Relaxed structures from a DFT study of an O vacancy near the interface of amorphous Al2O3 on amorphous InGaZn4O7

They can include metastable forms and reference structures, such as a clean host or a free molecule. Learned potentials proposed many of the starting structures, and made any amorphous part.

A periodic cell (Al52Ga11In11O154Zn44), relaxed in r2SCAN:
272
Lattice="11 0 0 0 11 0 0 0 25.5228" pbc="T T T"
Al 3.637 1.373 0.056
O 5.57 3.642 0.099
Zn 0.433 1.181 0.175
Zn 3.707 4.288 0.162
Al 0.434 4.542 0.189
O 8.666 7.855 0.175
In 8.367 5.645 0.374
Zn 2.489 7.087 0.385
Zn 5.157 8.714 0.425
Ga 6.637 0.485 0.529
Zn 10.604 8.041 0.503
O 7.026 9.728 0.55
O 3.236 8.944 0.738
O 3.207 5.676 1.355
Zn 8.693 2.229 1.538
O 6.022 7.369 1.495
O 3.947 1.905 1.711
O 10.496 1.504 1.867
O 0.563 4.317 1.907
O 1.027 7.605 1.981
O 6.841 1.294 2.143
In 7.788 8.346 2.106
In 5.817 3.186 2.304
O 7.888 3.735 2.406
Zn 4.654 6.513 2.423
Zn 1.601 5.761 2.612
Zn 2.471 8.92 2.642
O 9.002 6.609 2.651
Zn 10.78 10.879 2.864
O 9.601 9.346 2.95
Ga 3.109 0.946 3.075
Zn 0.467 2.791 3.122
O 1.735 10.668 3.055
O 4.941 4.846 3.359
Zn 10.565 7.642 3.47
O 3.841 7.89 3.639
O 7.03 9.514 3.666
In 8.926 4.842 3.787
O 4.464 10.93 3.792
Zn 6.375 0.538 3.85
O 2.233 2.369 3.915
Zn 5.309 8.956 4.446
O 5.436 2.454 4.47
O 2.058 5.474 4.485
O 10.341 3.453 4.622
Ga 8.696 9.954 4.606
In 3.503 3.806 4.694
O 10.332 0.123 4.842
O 0.972 8.341 4.793
Zn 5.752 5.778 4.898
Zn 2.682 7.303 5.106
O 9.977 6.305 5.202
Zn 1.097 10.301 5.244
O 7.707 0.389 5.366
O 7.562 5.043 5.392
O 6.39 7.412 5.616
Zn 4.397 0.616 5.653
In 0.46 4.845 5.765
O 8.954 8.662 5.902
Zn 9.448 1.478 5.962
Ga 8.162 6.885 6.006
O 4.68 4.669 6.138
O 2.541 0.286 6.163
In 6.484 3.245 6.202
O 5.047 9.777 6.218
In 10.827 7.943 6.574
O 1.889 3.592 6.693
O 3.324 7.72 6.863
Zn 6.673 10.762 6.912
Zn 1.558 1.671 6.956
O 5.49 1.45 7.101
O 8.263 2.479 7.126
Zn 5.409 8.155 7.27
Zn 2.979 9.638 7.335
O 0.873 9.525 7.381
O 0.644 6.184 7.478
O 10.769 1.488 7.598
O 8.738 6.873 7.821
Zn 4.715 5.107 8.018
O 6.284 4.021 8.246
Zn 2.401 6.814 8.258
O 6.771 9.581 8.432
Zn 9.745 2.88 8.53
Ga 2.009 3.838 8.545
Zn 4.262 1.189 8.575
O 5.615 6.751 8.572
Zn 0.122 10.82 8.597
Zn 7.015 2.306 8.764
O 2.619 2.137 8.938
Zn 7.325 5.621 8.871
Zn 10.271 5.743 8.94
O 3.898 10.305 8.938
O 3.149 5.122 9.17
In 8.373 8.505 9.19
O 8.832 4.472 9.349
O 0.426 4.006 9.432
O 9.572 10.141 9.667
O 2.396 7.722 9.9
O 5.709 1.388 9.954
O 8.584 2.038 10.05
Zn 5.716 10.232 10.065
O 1.195 10.969 10.241
O 10.446 7.157 10.272
Zn 5.537 7.297 10.415
O 7.535 7.079 10.467
In 2.87 9.62 10.681
Ga 8.6 0.369 10.789
In 2.15 1.709 10.984
Ga 8.439 3.682 11.083
Ga 1.086 7.276 11.073
Zn 3.473 5.134 11.209
O 6.619 3.917 11.336
O 4.784 8.862 11.271
O 7.232 10.322 11.3
Ga 5.432 2.485 11.38
Zn 0.416 4.405 11.378
Zn 10.822 10.003 11.386
O 3.74 3.217 11.628
Zn 8.996 6.953 11.747
O 3.47 0.325 11.826
O 9.613 4.94 11.845
O 4.934 6.153 11.961
O 1.701 5.779 12.065
O 1.197 8.827 12.062
O 9.791 0.418 12.18
O 0.729 2.663 12.17
Zn 6.483 5.321 12.741
O 9.391 8.641 12.688
O 8.441 2.633 12.857
Zn 4.723 7.853 12.983
Zn 7.745 9.601 13.006
O 5.633 1.612 13.113
Ga 10.171 1.986 13.121
Al 4.11 0.553 13.419
O 7.998 6.231 13.613
Zn 0.013 8.611 13.694
Zn 9.671 5.293 13.784
Zn 4.243 3.313 13.915
O 2.996 7.542 13.883
Al 1.984 6.088 14.01
Ga 7.082 2.441 14.076
O 6.323 8.333 14.114
Zn 1.545 2.678 14.157
O 0.214 6.683 14.236
O 3.182 1.68 14.302
O 6.134 4.081 14.291
O 2.653 4.436 14.251
O 4.211 9.998 14.331
O 0.168 1.254 14.438
O 10.502 3.716 14.368
O 7.195 10.653 14.587
Al 7.566 7.327 14.946
Al 2.845 8.937 14.934
O 1.226 9.644 14.863
Al 5.775 9.781 15.233
Al 0.34 0.009 15.579
O 7.769 1.916 15.726
Al 8.12 0.214 15.945
O 9.013 7.82 15.87
Al 5.838 4.768 16.006
O 4.314 5.71 15.987
O 1.812 6.042 16.031
O 9.684 10.417 15.953
O 4.524 3.268 16.107
Al 10.69 3.761 16.085
Al 2.937 4.421 16.135
Al 0.158 6.716 16.055
O 6.828 6.367 16.217
O 1.424 3.278 16.306
O 5.272 0.181 16.542
O 10.04 5.417 16.518
O 3.161 8.423 16.584
O 6.373 8.957 16.695
O 7.328 4.154 16.946
Al 4.746 1.805 17.047
Al 9.694 8.975 16.988
O 0.825 0.556 17.104
O 0.292 8.197 17.076
O 9.793 2.847 17.231
Al 3.428 6.518 17.349
Al 8.417 5.472 17.384
Al 7.874 2.53 17.502
Al 1.511 2.028 17.586
O 7.715 0.122 17.708
Al 6.342 7.526 17.767
Al 1.886 8.661 17.812
O 3.207 1.583 17.938
O 3.046 4.717 17.93
Al 6.054 10.308 17.971
O 6.074 2.349 18.153
O 4.95 6.621 18.385
O 7.734 6.703 18.503
O 2.377 7.212 18.625
O 9.444 9.486 18.681
O 2.188 10.04 18.816
O 0.964 2.959 19.023
Al 10.088 3.175 19.046
O 9.12 4.681 18.989
O 8.707 2 19.146
O 5.905 8.869 19.066
Al 8.918 0.216 19.229
Al 3.301 0.354 19.212
O 5.057 0.185 19.31
Al 2.471 4.214 19.481
Al 5.647 3.124 19.654
O 6.358 4.726 19.905
O 1.097 5.337 20.039
Al 8.092 5.72 19.997
Al 5.13 5.974 20.009
O 0.671 8.428 20.146
Al 9.933 8.561 20.111
O 10.691 0.398 20.198
O 3.861 3.108 20.154
Al 1.963 7.015 20.332
Al 1.147 10.176 20.398
O 9.228 7.067 20.505
O 7.711 10.866 20.52
O 3.526 5.588 20.599
Al 4.973 8.667 20.572
O 2.461 0.411 20.754
Al 6.065 0.38 20.85
O 3.236 8.318 21.015
O 5.913 2.119 21.094
O 10.294 3.237 21.161
O 5.766 7.169 21.176
Al 0.591 4.567 21.491
Al 10.732 1.481 21.637
O 9.563 9.411 21.594
O 5.265 10.011 21.645
O 8.202 5.404 21.785
Al 4.333 2.614 21.867
O 2.121 3.907 22.174
O 1.77 6.548 22.203
Al 8.357 10.544 22.189
Al 8.963 7.044 22.254
O 0.963 10.077 22.31
Al 9.068 4.077 22.441
Al 3.333 5.342 22.416
Al 2.37 0.29 22.532
O 9.24 1.182 22.518
O 3.968 1.136 22.757
O 1.114 1.627 22.788
O 4.711 4.084 22.825
Al 2.884 8.052 22.791
O 10.571 5.006 22.869
O 6.815 0.377 22.972
O 7.643 7.873 22.998
Al 5.929 7.21 23.091
O 4.114 6.799 23.191
O 10.393 7.585 23.166
O 7.688 3.335 23.348
Al 10.541 9.382 23.276
Al 5.072 10.548 23.398
O 3.226 9.816 23.476
Al 7.942 1.61 23.649
Al 0.632 6.407 23.738
Al 1.617 3.138 23.772
O 8.892 10.002 23.852
Al 6.137 4.222 24.022
O 6.456 5.888 24.124
O 5.744 8.868 24.051
O 1.838 7.837 24.289
O 1.773 4.973 24.467
Al 7.709 8.875 24.547
O 3.022 2.763 24.752
O 0.195 2.97 24.904
Al 2.102 9.633 25.003
O 0.274 9.672 25.002
O 5.038 0.397 25.083
O 2.178 0.375 25.45
O 8.047 1.464 25.354
O 10.816 6.154 25.377

A periodic cell (Al52Ga11In11O154Zn44), relaxed in r2SCAN:
272
Lattice="11 0 0 0 11 0 0 0 25.5228" pbc="T T T"
Zn 0.42 1.008 0.016
Zn 3.66 4.381 0.011
Al 3.677 1.409 0.116
O 5.583 3.759 0.068
O 8.601 7.74 0.152
O 2.314 0.336 0.261
In 7.879 5.614 0.302
Al 10.643 4.413 0.425
Zn 2.267 6.992 0.373
Zn 5.149 8.555 0.395
Ga 6.65 0.442 0.541
O 7.005 9.668 0.587
O 3.254 8.807 0.767
Zn 10.331 7.394 0.939
O 3.073 5.606 1.377
O 6.119 7.113 1.389
Zn 8.676 2.149 1.574
O 10.502 1.47 1.821
O 4.052 1.935 1.759
O 0.972 7.522 2.084
In 7.768 8.332 2.121
O 6.888 1.264 2.155
O 10.995 4.376 2.172
In 5.809 3.169 2.296
O 7.874 3.775 2.298
Zn 4.579 6.464 2.341
Zn 1.489 5.609 2.592
O 9.099 6.671 2.595
Zn 2.475 8.861 2.634
Zn 10.8 10.84 2.807
O 9.586 9.348 2.937
Ga 3.102 0.91 3.019
O 1.743 10.601 3.11
Zn 0.391 2.67 3.186
O 4.933 4.835 3.325
Zn 10.569 7.696 3.644
O 3.869 7.832 3.619
In 9.056 4.807 3.666
O 7.006 9.482 3.66
O 2.218 2.357 3.836
O 4.448 10.922 3.798
Zn 6.349 0.537 3.863
O 5.474 2.456 4.44
O 2.035 5.403 4.465
Zn 5.305 8.914 4.459
Ga 8.705 9.969 4.585
O 10.288 3.31 4.739
In 3.515 3.77 4.661
O 10.344 0.121 4.811
Zn 5.78 5.747 4.838
O 1.004 8.323 4.882
O 10.03 6.227 5.15
Zn 2.689 7.233 5.089
Zn 1.101 10.295 5.219
O 7.712 0.382 5.341
O 7.616 5.022 5.265
O 6.404 7.364 5.613
Zn 4.367 0.553 5.669
In 0.464 4.772 5.784
O 9.009 8.582 5.77
Zn 9.5 1.562 5.891
Ga 8.186 6.826 5.948
O 4.696 4.655 6.097
O 2.521 0.24 6.195
In 6.508 3.235 6.17
O 5.08 9.751 6.211
In 10.822 7.907 6.644
O 1.917 3.55 6.697
O 3.328 7.694 6.848
Zn 6.688 10.773 6.904
Zn 1.576 1.633 7.024
O 5.47 1.439 7.072
O 8.251 2.443 7.121
Zn 5.42 8.139 7.26
Zn 2.926 9.588 7.37
O 0.661 6.132 7.481
O 0.849 9.486 7.458
O 10.765 1.482 7.6
O 8.792 6.888 7.77
Zn 4.728 5.102 7.977
O 6.305 4.027 8.204
Zn 2.419 6.79 8.257
O 6.795 9.585 8.424
Zn 9.732 2.857 8.526
Zn 4.267 1.167 8.567
Ga 2.025 3.825 8.55
O 5.628 6.741 8.562
Zn 0.099 10.825 8.617
Zn 7.008 2.307 8.753
O 2.622 2.116 8.941
Zn 7.335 5.617 8.863
O 3.899 10.282 8.931
Zn 10.295 5.714 8.957
O 3.177 5.107 9.157
In 8.389 8.495 9.182
O 8.838 4.465 9.334
O 0.445 3.992 9.444
O 9.559 10.142 9.687
O 5.707 1.391 9.941
O 2.396 7.712 9.894
O 8.576 2.037 10.053
Zn 5.72 10.219 10.059
O 10.443 7.157 10.258
O 1.193 10.97 10.252
O 7.543 7.067 10.445
Zn 5.538 7.286 10.409
In 2.868 9.614 10.683
Ga 8.585 0.372 10.803
In 2.151 1.706 10.997
Ga 8.437 3.68 11.082
Ga 1.083 7.275 11.069
Zn 3.471 5.133 11.211
O 6.614 3.919 11.325
O 4.784 8.851 11.264
O 7.212 10.336 11.318
Ga 5.426 2.484 11.375
Zn 0.421 4.4 11.391
Zn 10.816 10.01 11.399
O 3.733 3.214 11.611
Zn 8.994 6.955 11.745
O 3.48 0.319 11.824
O 9.611 4.942 11.836
O 4.933 6.154 11.958
O 1.7 5.781 12.063
O 1.194 8.824 12.057
O 9.783 0.426 12.189
O 0.728 2.66 12.181
Zn 6.478 5.317 12.742
O 9.387 8.648 12.676
O 8.436 2.642 12.857
Zn 4.715 7.852 12.986
Zn 7.734 9.597 13.015
O 5.629 1.619 13.111
Ga 10.166 1.993 13.132
Al 4.111 0.551 13.421
O 7.992 6.237 13.607
Zn 0.007 8.617 13.696
Zn 9.664 5.296 13.781
Zn 4.241 3.313 13.94
O 2.989 7.547 13.888
Al 1.975 6.092 14.022
Ga 7.076 2.448 14.076
O 6.317 8.332 14.117
Zn 1.542 2.681 14.172
O 0.2 6.688 14.228
O 3.179 1.681 14.295
O 6.128 4.089 14.295
O 2.651 4.439 14.254
O 4.205 9.998 14.34
O 0.165 1.26 14.447
O 10.492 3.722 14.373
O 7.184 10.653 14.592
Al 7.561 7.326 14.95
Al 2.836 8.937 14.949
O 1.219 9.651 14.867
Al 5.767 9.78 15.245
Al 0.336 0.018 15.592
O 7.756 1.92 15.723
Al 8.109 0.218 15.948
O 9.02 7.824 15.855
Al 5.83 4.779 16.015
O 4.306 5.722 15.996
O 1.79 6.043 16.017
O 9.675 10.425 15.951
O 4.518 3.28 16.114
Al 10.68 3.768 16.093
Al 2.92 4.439 16.146
Al 0.139 6.726 16.053
O 6.823 6.373 16.224
O 1.413 3.285 16.316
O 10.028 5.422 16.527
O 5.262 0.189 16.553
O 3.147 8.421 16.598
O 6.37 8.96 16.704
O 7.318 4.157 16.952
Al 9.688 8.982 16.98
O 0.81 0.571 17.119
Al 4.742 1.82 17.06
O 0.286 8.204 17.08
O 9.771 2.85 17.228
Al 8.412 5.465 17.405
Al 3.439 6.528 17.37
Al 7.86 2.529 17.501
Al 1.502 2.042 17.607
O 7.701 0.136 17.71
Al 6.341 7.528 17.787
Al 1.876 8.663 17.843
O 3.201 1.598 17.938
O 3.027 4.739 17.935
Al 6.044 10.318 17.98
O 6.074 2.361 18.163
O 4.958 6.607 18.411
O 7.734 6.702 18.514
O 2.387 7.213 18.64
O 9.422 9.501 18.667
O 2.217 10.063 18.815
O 0.931 2.962 19.039
Al 10.069 3.164 19.041
O 9.11 4.675 19.006
O 8.688 1.999 19.148
O 5.9 8.878 19.069
Al 8.899 0.22 19.236
Al 3.309 0.386 19.223
O 5.062 0.197 19.334
Al 2.504 4.266 19.517
Al 5.677 3.138 19.674
O 6.38 4.743 19.961
Al 8.109 5.734 20.024
O 3.888 3.14 20.101
O 1.091 5.346 20.059
Al 5.12 5.974 20.053
O 0.677 8.458 20.07
Al 9.947 8.578 20.074
O 10.655 0.368 20.222
Al 1.968 7.03 20.348
Al 1.163 10.189 20.377
O 9.266 7.074 20.466
O 7.718 10.852 20.547
Al 4.968 8.691 20.573
O 2.424 0.49 20.742
O 3.511 5.61 20.651
Al 6.071 0.397 20.887
O 3.237 8.381 21.003
O 5.887 2.134 21.119
O 10.256 3.2 21.175
O 5.778 7.193 21.174
Al 0.601 4.447 21.44
O 9.536 9.296 21.636
Al 10.725 1.449 21.672
O 5.264 10.02 21.668
Al 4.241 2.653 21.833
O 8.291 5.474 21.833
O 2.138 3.78 22.057
O 1.757 6.675 22.168
Al 9.002 7.202 22.217
O 0.986 10.051 22.241
Al 8.364 10.502 22.216
Al 2.349 0.316 22.526
O 9.241 1.133 22.545
Al 9.114 4.117 22.466
Al 3.246 5.376 22.548
O 3.949 1.163 22.74
O 4.697 4.101 22.795
Al 2.861 8.126 22.79
O 1.066 1.612 22.891
O 10.708 4.907 22.912
O 6.817 0.37 22.974
O 7.62 7.892 22.996
Al 5.914 7.247 23.066
O 4.125 6.892 23.184
O 7.706 3.346 23.333
O 10.395 7.557 23.273
Al 10.604 9.388 23.343
Al 5.059 10.585 23.411
O 3.224 9.888 23.52
Al 7.935 1.607 23.639
Al 0.719 6.391 23.706
Al 1.615 3.242 23.815
Al 6.096 4.193 23.923
O 8.903 9.969 23.884
O 2.219 5.097 24.104
O 6.462 5.872 24.107
O 5.749 8.883 24.076
O 1.79 7.941 24.297
Al 7.711 8.858 24.554
O 2.992 2.737 24.782
O 0.381 10.058 24.864
O 0.237 3.043 25.017
O 5.075 0.451 25.08
Al 2.151 9.678 25.074
O 8.031 1.453 25.347
O 0.201 5.99 25.42

A periodic cell (Al52Ga11In11O154Zn44), relaxed in r2SCAN:
272
Lattice="11 0 0 0 11 0 0 0 25.5228" pbc="T T T"
Zn 0.395 1.005 0.009
Al 3.708 1.394 0.099
O 5.583 3.542 0.056
O 8.646 7.795 0.214
O 2.327 0.347 0.258
Zn 3.73 4.168 0.324
Ga 6.71 0.513 0.542
In 7.561 5.785 0.491
Zn 5.249 8.791 0.466
O 7.058 9.738 0.555
O 3.33 8.844 0.659
Zn 10.341 7.198 1.033
O 3.397 5.829 1.164
Zn 8.784 2.243 1.531
O 6.162 7.318 1.472
O 4.048 1.996 1.732
O 1.124 4.202 1.653
O 10.594 1.54 1.771
In 7.887 8.475 2.134
O 6.966 1.308 2.16
O 7.978 3.863 2.218
O 0.95 7.541 2.154
In 5.915 3.199 2.322
Zn 4.687 6.581 2.43
Zn 1.82 5.816 2.452
Zn 2.463 8.839 2.481
O 9.139 6.712 2.652
Zn 10.808 10.968 2.857
Ga 3.147 0.932 3.013
Zn 0.621 2.861 2.966
O 9.652 9.418 3.024
O 1.783 10.612 3.069
O 4.98 4.881 3.316
O 3.874 7.944 3.603
In 8.964 4.904 3.734
Zn 10.644 7.737 3.685
O 7.062 9.564 3.686
O 4.51 10.989 3.806
Zn 6.416 0.617 3.901
O 2.299 2.327 3.921
O 5.614 2.514 4.41
O 10.503 3.633 4.38
O 2.156 5.508 4.405
Zn 5.345 8.981 4.44
In 3.553 3.811 4.644
Ga 8.741 9.99 4.653
O 10.389 0.17 4.87
Zn 5.802 5.774 4.888
O 1.038 8.389 4.965
Zn 2.746 7.328 5.1
Zn 1.198 10.342 5.089
O 10.005 6.372 5.225
O 7.739 0.392 5.431
O 7.622 5.048 5.354
O 6.436 7.412 5.609
Zn 4.344 0.534 5.689
In 0.544 4.913 5.689
Ga 8.209 6.906 6.016
O 8.993 8.705 5.953
Zn 9.45 1.364 6.104
O 4.717 4.655 6.109
O 2.501 0.217 6.228
In 6.533 3.245 6.205
O 5.086 9.758 6.213
O 1.872 3.58 6.675
In 10.848 7.978 6.7
O 3.36 7.705 6.883
Zn 6.66 10.767 6.946
Zn 1.552 1.663 6.96
O 5.454 1.455 7.051
O 8.296 2.485 7.166
Zn 5.412 8.142 7.266
Zn 2.905 9.589 7.427
O 0.677 6.154 7.484
O 10.781 1.455 7.661
O 0.914 9.385 7.709
O 8.769 6.887 7.837
Zn 4.724 5.104 7.994
O 6.302 4.028 8.23
Zn 2.407 6.821 8.284
Ga 2.001 3.837 8.524
O 6.77 9.588 8.462
Zn 4.267 1.195 8.565
Zn 9.781 2.886 8.578
O 5.631 6.741 8.572
Zn 0.131 10.822 8.685
Zn 7.045 2.339 8.797
O 2.617 2.136 8.938
Zn 7.334 5.63 8.883
Zn 10.289 5.732 8.941
O 3.901 10.311 8.958
O 3.163 5.101 9.153
In 8.377 8.515 9.204
O 0.432 3.99 9.447
O 8.833 4.48 9.368
O 9.555 10.149 9.728
O 5.717 1.405 9.936
O 2.47 7.671 9.964
O 8.602 2.043 10.084
Zn 5.709 10.239 10.086
O 10.469 7.143 10.276
O 1.199 10.982 10.322
Zn 5.53 7.303 10.412
O 7.536 7.089 10.479
In 2.868 9.617 10.701
Ga 8.585 0.379 10.839
In 2.171 1.722 10.998
Ga 8.441 3.689 11.103
Ga 1.101 7.265 11.088
Zn 3.469 5.14 11.187
O 6.617 3.911 11.338
O 4.788 8.862 11.288
O 7.197 10.361 11.349
Ga 5.434 2.475 11.383
Zn 0.416 4.391 11.395
Zn 10.812 10.005 11.436
O 3.748 3.222 11.643
Zn 9.011 6.946 11.742
O 3.506 0.333 11.823
O 9.617 4.946 11.856
O 4.928 6.147 11.952
O 1.699 5.758 12.078
O 1.194 8.816 12.078
O 9.772 0.412 12.236
O 0.734 2.652 12.194
Zn 6.471 5.319 12.739
O 9.383 8.628 12.696
O 8.44 2.645 12.868
Zn 4.703 7.835 12.983
Zn 7.729 9.571 13.016
O 5.638 1.608 13.118
Ga 10.17 1.991 13.148
Al 4.123 0.537 13.426
O 7.975 6.215 13.63
Zn 0.005 8.598 13.71
Zn 9.647 5.287 13.792
Zn 4.231 3.309 13.896
O 2.978 7.518 13.885
Al 1.967 6.061 14.011
Ga 7.076 2.447 14.074
O 6.292 8.298 14.133
Zn 1.553 2.647 14.172
O 0.194 6.668 14.233
O 3.194 1.659 14.317
O 6.12 4.079 14.294
O 2.645 4.413 14.261
O 4.197 9.976 14.334
O 10.487 3.711 14.367
O 0.156 1.252 14.476
O 7.178 10.612 14.599
Al 2.832 8.913 14.933
O 1.22 9.637 14.878
Al 7.531 7.299 14.966
Al 5.755 9.747 15.244
Al 0.322 10.992 15.604
O 7.756 1.894 15.717
Al 8.113 0.193 15.932
O 8.972 7.795 15.882
Al 5.82 4.743 16.013
O 4.303 5.691 16.012
O 1.784 6.004 16.022
Al 0.135 6.685 16.048
O 9.669 10.383 15.964
O 4.511 3.259 16.103
Al 10.672 3.748 16.081
Al 2.917 4.404 16.146
O 1.403 3.261 16.314
O 6.807 6.341 16.253
O 5.258 0.151 16.539
O 10.012 5.398 16.526
O 3.144 8.371 16.575
O 6.343 8.929 16.716
Al 4.729 1.781 17.009
O 7.31 4.131 16.952
O 0.258 8.169 17.047
Al 9.657 8.939 17.004
O 0.768 0.555 17.138
O 9.759 2.844 17.222
Al 8.38 5.47 17.386
Al 3.424 6.497 17.359
Al 7.854 2.503 17.494
Al 1.485 2.017 17.594
O 7.711 0.115 17.699
Al 6.313 7.514 17.81
Al 1.846 8.591 17.784
O 3.189 1.562 17.899
O 3.024 4.693 17.952
Al 6.057 10.29 17.971
O 6.051 2.321 18.127
O 4.9 6.648 18.447
O 7.735 6.721 18.52
O 2.332 7.149 18.598
O 9.391 9.433 18.705
O 2.195 9.989 18.73
O 0.922 2.953 19.023
Al 10.055 3.187 19.015
O 9.07 4.68 19.008
Al 3.305 0.299 19.125
O 5.929 8.865 19.099
Al 8.914 0.184 19.21
O 8.71 1.977 19.15
O 5.054 0.167 19.29
Al 2.388 4.209 19.497
Al 5.584 3.14 19.59
O 6.251 4.743 19.852
O 1.011 5.332 20.029
Al 8.026 5.735 20.006
O 0.617 8.377 20.008
O 3.806 3.127 20.13
Al 5.01 5.961 20.077
O 10.722 0.379 20.153
Al 9.884 8.52 20.162
Al 1.917 6.981 20.3
Al 1.167 10.101 20.289
O 7.698 10.854 20.51
O 9.179 7.04 20.64
Al 4.946 8.669 20.57
O 2.471 0.369 20.651
O 3.404 5.599 20.698
Al 6.051 0.39 20.835
O 3.206 8.329 20.93
O 5.892 2.142 21.037
O 10.252 3.246 21.192
O 5.681 7.164 21.234
Al 10.692 1.485 21.548
Al 0.454 4.671 21.517
O 9.666 9.537 21.581
O 5.238 10.025 21.644
O 7.986 5.298 21.737
Al 4.325 2.643 21.801
O 1.921 3.889 22.182
O 1.617 6.633 22.178
O 1.229 9.726 22.161
Al 8.364 10.57 22.167
Al 8.93 4.01 22.349
Al 2.448 0.174 22.399
Al 9.03 6.779 22.399
O 9.222 1.216 22.491
Al 3.102 5.383 22.592
O 3.92 1.194 22.699
O 1.105 1.391 22.667
O 10.277 5.216 22.739
Al 2.606 8.288 22.66
O 4.587 4.099 22.804
O 6.8 0.404 22.934
Al 5.866 7.233 23.094
O 7.672 7.642 23.11
Al 10.57 9.439 23.245
O 3.941 6.966 23.262
O 10.343 7.679 23.254
O 7.602 3.316 23.36
Al 5.115 10.549 23.411
O 3.282 9.905 23.516
Al 1.674 2.815 23.597
Al 7.93 1.601 23.652
Al 0.62 6.588 23.813
O 8.844 9.987 23.81
Al 6.01 4.156 23.958
O 5.814 8.879 24.04
O 6.167 5.856 24.188
O 2 5.228 24.305
O 1.728 8.01 24.306
Al 7.768 8.806 24.529
O 2.996 2.742 24.749
O 0.295 2.954 24.694
O 0.403 10.204 24.676
Al 2.137 9.707 25.045
O 5.113 0.439 25.074
Zn 3.185 6.97 25.184
O 8.13 1.451 25.343
O 10.808 5.9 25.276
Al 0.741 4.463 25.512
